Relaxed surfaces of La3B2N5 (P21/c)

Miller indices refer to the conventional cell with roughly a = 9.7 Å, b = 14.8 Å, c = 7.6 Å, beta = 90.0°. A slab's termination, or an adsorbate's site, needn't be the most stable one. Unless it was free, the lattice is the bulk crystal's, which may come from another functional.

A (010) slab with CO added as an adsorbate (16 B, 1 C, 24 La, 40 N and 1 O atoms), relaxed in r2SCAN with the first 42 atoms held:
82
Lattice="7.6458 0 0 0.005 9.688 0 0 0 30.3834" pbc="T T F"
La 3.427 2.969 6.659
B 1.059 0.616 6.835
N 0.837 8.994 6.802
N 1.375 1.809 7.366
N 4.758 4.77 7.645
La 0.887 6.697 7.771
N 4.54 1.511 7.901
B 3.547 5.462 8.057
B 5.964 5.453 8.08
N 6.034 6.952 8.191
N 3.457 6.912 8.316
N 2.436 4.622 8.419
La 6.508 0.052 8.49
B 4.763 7.459 8.702
La 2.845 9.588 8.68
N 7.012 4.752 8.755
La 0.918 3.214 9.589
La 4.983 3.134 9.715
N 4.796 8.43 9.802
N 0.991 8.039 9.934
N 6.693 1.52 10.393
N 2.832 1.301 10.689
La 6.676 6.562 10.71
La 2.773 6.608 10.815
La 0.869 0.073 11.807
B 2.838 2.239 11.776
N 0.684 5.132 11.828
N 5.055 5.091 11.798
La 4.775 0.131 11.902
N 1.563 2.804 12.269
N 4.144 2.779 12.264
B 1.669 4.275 12.367
B 4.061 4.254 12.356
N 2.882 8.177 12.637
N 6.623 7.934 12.74
N 2.873 4.893 13.001
La 6.719 2.939 13.099
N 6.722 0.576 13.694
La 4.748 6.541 13.922
B 6.68 8.822 13.912
La 0.925 6.541 13.961
B 2.857 8.822 13.971
N 2.908 0.576 14.188
La 2.891 2.935 14.777
N 6.695 4.898 14.879
N 2.805 7.934 15.145
N 6.696 8.174 15.248
B 0.235 4.262 15.529
B 5.489 4.276 15.507
N 0.326 2.787 15.608
N 5.39 2.803 15.6
La 0.975 0.13 15.999
N 4.502 5.133 16.046
La 4.699 0.073 16.067
B 6.669 2.235 16.087
N 1.215 5.106 16.102
La 6.601 6.6 17.07
N 6.661 1.29 17.17
La 2.848 6.571 17.184
N 2.851 1.506 17.477
N 4.808 8.043 18.005
N 1.008 8.441 18.1
La 1.146 3.136 18.175
La 4.738 3.2 18.252
N 3.192 4.74 19.146
B 0.957 7.462 19.196
La 6.67 9.578 19.176
La 2.721 0.111 19.415
N 6.245 4.637 19.428
N 7.288 6.911 19.56
N 2.216 6.931 19.707
B 2.129 5.433 19.814
B 7.367 5.458 19.812
N 0.708 1.503 19.968
La 4.705 6.602 20.1
N 0.917 4.746 20.224
N 5.159 1.746 20.267
La 7.164 2.924 21.206
N 4.67 9.024 21.238
B 5.016 0.797 21.253
C 5.252 9.509 22.412
O 5.587 8.996 23.459

A (010) slab (16 B, 24 La and 40 N atoms), relaxed in HSE06+D4 with the first 42 atoms held:
80
Lattice="7.6458 0 0 0.005 9.688 0 0 0 30.3834" pbc="T T F"
La 3.427 2.969 6.659
B 1.059 0.616 6.835
N 0.837 8.994 6.802
N 1.375 1.809 7.366
N 4.758 4.77 7.645
La 0.887 6.697 7.771
N 4.54 1.511 7.901
B 3.547 5.462 8.057
B 5.964 5.453 8.08
N 6.034 6.952 8.191
N 3.457 6.912 8.316
N 2.436 4.622 8.419
La 6.508 0.052 8.49
B 4.763 7.459 8.702
La 2.845 9.588 8.68
N 7.012 4.752 8.755
La 0.918 3.214 9.589
La 4.983 3.134 9.715
N 4.796 8.43 9.802
N 0.991 8.039 9.934
N 6.693 1.52 10.393
N 2.832 1.301 10.689
La 6.676 6.562 10.71
La 2.773 6.608 10.815
La 0.869 0.073 11.807
B 2.838 2.239 11.776
N 0.684 5.132 11.828
N 5.055 5.091 11.798
La 4.775 0.131 11.902
N 1.563 2.804 12.269
N 4.144 2.779 12.264
B 1.669 4.275 12.367
B 4.061 4.254 12.356
N 2.882 8.177 12.637
N 6.623 7.934 12.74
N 2.873 4.893 13.001
La 6.719 2.939 13.099
N 6.722 0.576 13.694
La 4.748 6.541 13.922
B 6.68 8.822 13.912
La 0.925 6.541 13.961
B 2.857 8.822 13.971
N 2.905 0.575 14.17
La 2.902 2.927 14.734
N 6.697 4.903 14.844
N 2.794 7.939 15.13
N 6.713 8.173 15.232
N 5.389 2.813 15.548
B 0.234 4.259 15.481
B 5.496 4.281 15.468
N 0.317 2.786 15.554
La 0.943 0.139 15.918
La 4.693 0.069 16.024
B 6.658 2.238 16.035
N 1.227 5.089 16.042
N 4.511 5.132 16.01
La 6.592 6.601 17.009
N 6.647 1.295 17.11
La 2.85 6.563 17.109
N 2.879 1.534 17.4
N 4.808 8.023 17.863
N 0.982 8.45 18.002
La 1.178 3.147 18.062
La 4.742 3.231 18.188
N 3.193 4.76 19.023
B 0.945 7.469 19.088
La 6.678 9.598 19.098
La 2.673 0.069 19.276
N 6.262 4.646 19.325
N 7.284 6.926 19.467
N 2.211 6.951 19.588
B 2.142 5.457 19.689
B 7.372 5.475 19.7
N 0.719 1.524 19.858
La 4.705 6.715 19.987
N 0.931 4.773 20.102
N 5.22 1.821 20.38
B 4.881 0.632 20.899
N 4.65 9.016 20.931
La 7.255 2.985 21.074

A (010) slab with CO added as an adsorbate (16 B, 1 C, 24 La, 40 N and 1 O atoms), relaxed in HSE06+D4 with the first 42 atoms held:
82
Lattice="7.6458 0 0 0.005 9.688 0 0 0 30.3834" pbc="T T F"
La 3.427 2.969 6.659
B 1.059 0.616 6.835
N 0.837 8.994 6.802
N 1.375 1.809 7.366
N 4.758 4.77 7.645
La 0.887 6.697 7.771
N 4.54 1.511 7.901
B 3.547 5.462 8.057
B 5.964 5.453 8.08
N 6.034 6.952 8.191
N 3.457 6.912 8.316
N 2.436 4.622 8.419
La 6.508 0.052 8.49
B 4.763 7.459 8.702
La 2.845 9.588 8.68
N 7.012 4.752 8.755
La 0.918 3.214 9.589
La 4.983 3.134 9.715
N 4.796 8.43 9.802
N 0.991 8.039 9.934
N 6.693 1.52 10.393
N 2.832 1.301 10.689
La 6.676 6.562 10.71
La 2.773 6.608 10.815
La 0.869 0.073 11.807
B 2.838 2.239 11.776
N 0.684 5.132 11.828
N 5.055 5.091 11.798
La 4.775 0.131 11.902
N 1.563 2.804 12.269
N 4.144 2.779 12.264
B 1.669 4.275 12.367
B 4.061 4.254 12.356
N 2.882 8.177 12.637
N 6.623 7.934 12.74
N 2.873 4.893 13.001
La 6.719 2.939 13.099
N 6.722 0.576 13.694
La 4.748 6.541 13.922
B 6.68 8.822 13.912
La 0.925 6.541 13.961
B 2.857 8.822 13.971
N 2.903 0.575 14.164
La 2.904 2.925 14.75
N 6.701 4.906 14.845
N 2.798 7.94 15.131
N 6.709 8.175 15.231
N 5.399 2.813 15.548
B 0.235 4.263 15.487
B 5.501 4.281 15.467
N 0.322 2.792 15.563
La 0.948 0.14 15.914
La 4.701 0.087 16.001
B 6.667 2.245 16.046
N 4.514 5.131 16.008
N 1.223 5.091 16.059
La 6.587 6.607 17.016
N 6.664 1.308 17.131
La 2.855 6.557 17.105
N 2.896 1.596 17.349
N 4.814 8.08 17.871
N 0.98 8.442 17.975
La 1.185 3.156 18.053
La 4.725 3.234 18.182
N 3.117 4.716 18.997
B 0.942 7.478 19.071
La 6.644 9.538 19.078
La 2.759 0.004 19.247
N 6.153 4.751 19.351
N 7.272 6.97 19.459
N 2.2 6.935 19.567
B 2.088 5.441 19.669
B 7.315 5.524 19.692
N 0.782 1.558 19.901
La 4.667 6.703 20.03
N 0.858 4.788 20.08
N 5.239 1.823 20.362
B 4.924 0.63 20.896
N 4.77 9.002 20.88
C 1.391 1.188 21.056
La 7.103 3.14 21.191
O 0.989 1.661 22.192

A (010) slab (16 B, 24 La and 40 N atoms), relaxed in r2SCAN:
80
Lattice="7.6458 0 0 0.005 9.688 0 0 0 30.5348" pbc="T T F"
La 6.077 2.959 7.938
N 1.166 9.019 8.145
B 0.862 0.627 8.161
N 0.484 1.819 8.653
N 4.762 4.755 9.005
La 1.031 6.73 9.117
N 4.97 1.505 9.212
B 5.994 5.464 9.331
B 3.579 5.435 9.512
N 7.117 4.612 9.637
N 3.508 6.938 9.565
N 6.09 6.916 9.589
La 3.032 9.676 9.855
B 4.799 7.453 10.028
La 6.704 9.661 10.044
N 2.572 4.757 10.272
La 0.906 3.221 10.915
La 4.782 3.113 11.045
N 4.762 8.419 11.135
N 1.029 8.062 11.242
N 2.887 1.389 11.905
N 6.717 1.486 11.922
La 6.743 6.544 12.074
La 2.862 6.634 12.108
B 2.864 2.26 13.068
N 5.121 5.061 13.146
La 0.945 0.096 13.175
N 0.667 5.096 13.183
La 4.818 0.149 13.26
N 1.591 2.794 13.571
N 4.157 2.779 13.583
B 1.694 4.263 13.69
B 4.089 4.254 13.69
N 6.67 7.941 14.027
N 2.918 8.152 13.999
N 2.897 4.897 14.299
La 6.742 2.944 14.365
N 6.75 0.569 15.061
B 6.719 8.812 15.223
La 0.971 6.533 15.282
La 4.793 6.533 15.253
B 2.896 8.812 15.312
N 2.927 0.569 15.474
La 2.919 2.944 16.17
N 6.72 4.897 16.235
N 2.847 7.941 16.508
N 6.741 8.152 16.536
B 0.267 4.254 16.845
B 5.517 4.263 16.845
N 0.334 2.779 16.952
N 5.414 2.794 16.963
La 0.996 0.149 17.275
La 4.768 0.096 17.36
N 1.298 5.061 17.389
N 4.49 5.096 17.352
B 6.686 2.26 17.466
La 6.684 6.634 18.427
La 2.92 6.544 18.461
N 6.71 1.389 18.63
N 2.895 1.486 18.612
N 4.852 8.062 19.293
N 0.939 8.419 19.399
La 0.959 3.113 19.489
La 4.729 3.221 19.62
N 6.395 4.757 20.263
B 0.976 7.453 20.507
La 2.882 9.661 20.49
La 6.855 9.676 20.679
N 3.294 4.612 20.897
N 2.267 6.916 20.946
B 7.402 5.435 21.023
N 7.331 6.938 20.97
B 2.171 5.464 21.204
N 1.147 1.505 21.323
La 4.854 6.73 21.418
N 0.94 4.755 21.529
N 4.307 1.819 21.882
B 4.685 0.627 22.374
N 4.989 9.019 22.389
La 2.254 2.959 22.596

A (100) slab (32 B, 48 La and 80 N atoms), relaxed in r2SCAN:
160
Lattice="7.6458 0 0 0 14.8031 0 0 0 36.1884" pbc="T T F"
N 6.701 8.714 7.067
N 2.878 13.491 7.067
B 0.151 8.873 7.846
B 5.594 8.87 7.827
B 1.771 13.335 7.827
B 3.974 13.332 7.846
N 1.034 8.98 8.815
N 4.706 8.951 8.796
N 4.857 13.225 8.815
N 0.883 13.254 8.796
La 0.943 11.08 10.044
La 4.765 11.124 10.044
La 2.893 7.751 10.136
La 6.716 14.454 10.136
La 6.602 7.702 10.302
La 2.779 14.503 10.302
La 0.932 3.226 10.515
La 4.755 4.176 10.515
N 3.441 2.09 10.618
N 6.097 2.084 10.564
N 2.274 5.317 10.564
N 7.264 5.312 10.618
B 4.783 1.536 10.967
B 0.96 5.865 10.967
N 2.807 9.852 11.363
N 6.63 12.352 11.363
N 6.717 9.859 11.464
N 2.894 12.346 11.464
N 0.939 0.249 11.78
N 4.761 7.152 11.78
N 4.786 0.338 11.862
N 0.963 7.063 11.862
B 2.861 11.065 12.215
B 6.684 11.139 12.215
N 0.952 3.489 12.8
N 4.775 3.912 12.8
La 6.699 1.632 13.168
La 2.885 1.691 13.168
La 6.708 5.711 13.168
La 2.876 5.769 13.168
La 4.748 9.037 13.297
La 0.988 9.069 13.316
La 4.811 13.135 13.316
La 0.925 13.168 13.297
N 2.881 10.962 13.667
N 6.703 11.243 13.667
B 0.962 3.674 14.242
B 4.785 3.728 14.242
N 6.703 7.849 14.566
N 2.88 14.355 14.566
N 2.824 7.804 14.772
N 6.647 14.4 14.772
N 4.769 2.393 14.86
N 0.946 5.008 14.86
N 0.982 2.483 15.101
N 4.805 4.918 15.101
B 6.703 8.977 15.458
B 2.88 13.227 15.458
N 0.348 9.475 16.006
N 5.426 9.497 16.016
N 1.603 12.707 16.016
N 4.17 12.729 16.006
La 2.889 10.254 16.098
La 6.711 11.95 16.098
La 4.89 0.48 16.332
La 1.067 6.921 16.332
La 0.908 0.443 16.416
La 4.731 6.958 16.416
La 2.887 3.661 16.455
La 6.71 3.74 16.455
B 0.259 9.513 17.486
B 5.523 9.562 17.495
B 1.7 12.642 17.495
B 4.082 12.692 17.486
N 2.599 1.491 17.884
N 6.959 1.595 17.86
N 3.137 5.807 17.86
N 6.422 5.911 17.884
N 4.76 2.763 18.061
N 0.937 4.639 18.061
N 6.724 10.164 18.127
N 2.901 12.04 18.127
N 1.239 8.892 18.305
N 4.524 8.997 18.329
N 0.701 13.208 18.329
N 5.062 13.313 18.305
B 3.579 2.111 18.702
B 5.961 2.161 18.694
B 2.138 5.241 18.694
B 7.402 5.291 18.702
La 0.951 11.063 19.733
La 4.774 11.142 19.733
La 2.93 7.845 19.772
La 6.753 14.36 19.772
La 6.594 7.882 19.856
La 2.771 14.323 19.856
La 0.949 2.853 20.09
La 4.772 4.549 20.09
N 3.49 2.074 20.182
N 6.058 2.096 20.172
N 2.235 5.306 20.172
N 7.313 5.328 20.182
B 4.78 1.576 20.731
B 0.958 5.826 20.731
N 2.856 9.885 21.087
N 6.679 12.32 21.087
N 6.714 9.795 21.328
N 2.892 12.41 21.328
N 1.014 0.403 21.417
N 4.836 6.999 21.417
N 4.78 0.448 21.622
N 0.958 6.954 21.622
B 2.876 11.075 21.947
B 6.699 11.13 21.947
N 0.957 3.56 22.522
N 4.78 3.841 22.522
La 6.736 1.635 22.892
La 2.85 1.668 22.872
La 6.673 5.734 22.872
La 2.913 5.766 22.892
La 4.785 9.034 23.021
La 0.953 9.092 23.021
La 4.776 13.112 23.021
La 0.962 13.171 23.021
N 2.886 10.891 23.389
N 6.709 11.314 23.389
B 0.977 3.664 23.973
B 4.8 3.738 23.973
N 6.697 7.74 24.326
N 2.875 14.465 24.326
N 2.899 7.651 24.409
N 6.722 14.554 24.409
N 4.767 2.457 24.725
N 0.944 4.944 24.725
N 1.031 2.451 24.825
N 4.854 4.951 24.825
B 6.701 8.938 25.221
B 2.878 13.267 25.221
N 0.397 9.492 25.57
N 5.387 9.486 25.624
N 1.564 12.719 25.624
N 4.22 12.713 25.57
La 2.906 10.627 25.674
La 6.729 11.577 25.674
La 4.882 0.301 25.886
La 1.059 7.101 25.886
La 0.945 0.349 26.052
La 2.895 3.679 26.145
La 6.718 3.723 26.145
La 4.768 7.052 26.052
N 6.778 1.549 27.392
N 2.804 1.579 27.374
N 6.626 5.823 27.374
N 2.955 5.852 27.392
B 3.687 1.471 28.342
B 7.51 5.93 28.342
B 5.89 1.468 28.362
B 2.067 5.933 28.362
N 4.783 1.312 29.121
N 0.96 6.089 29.121
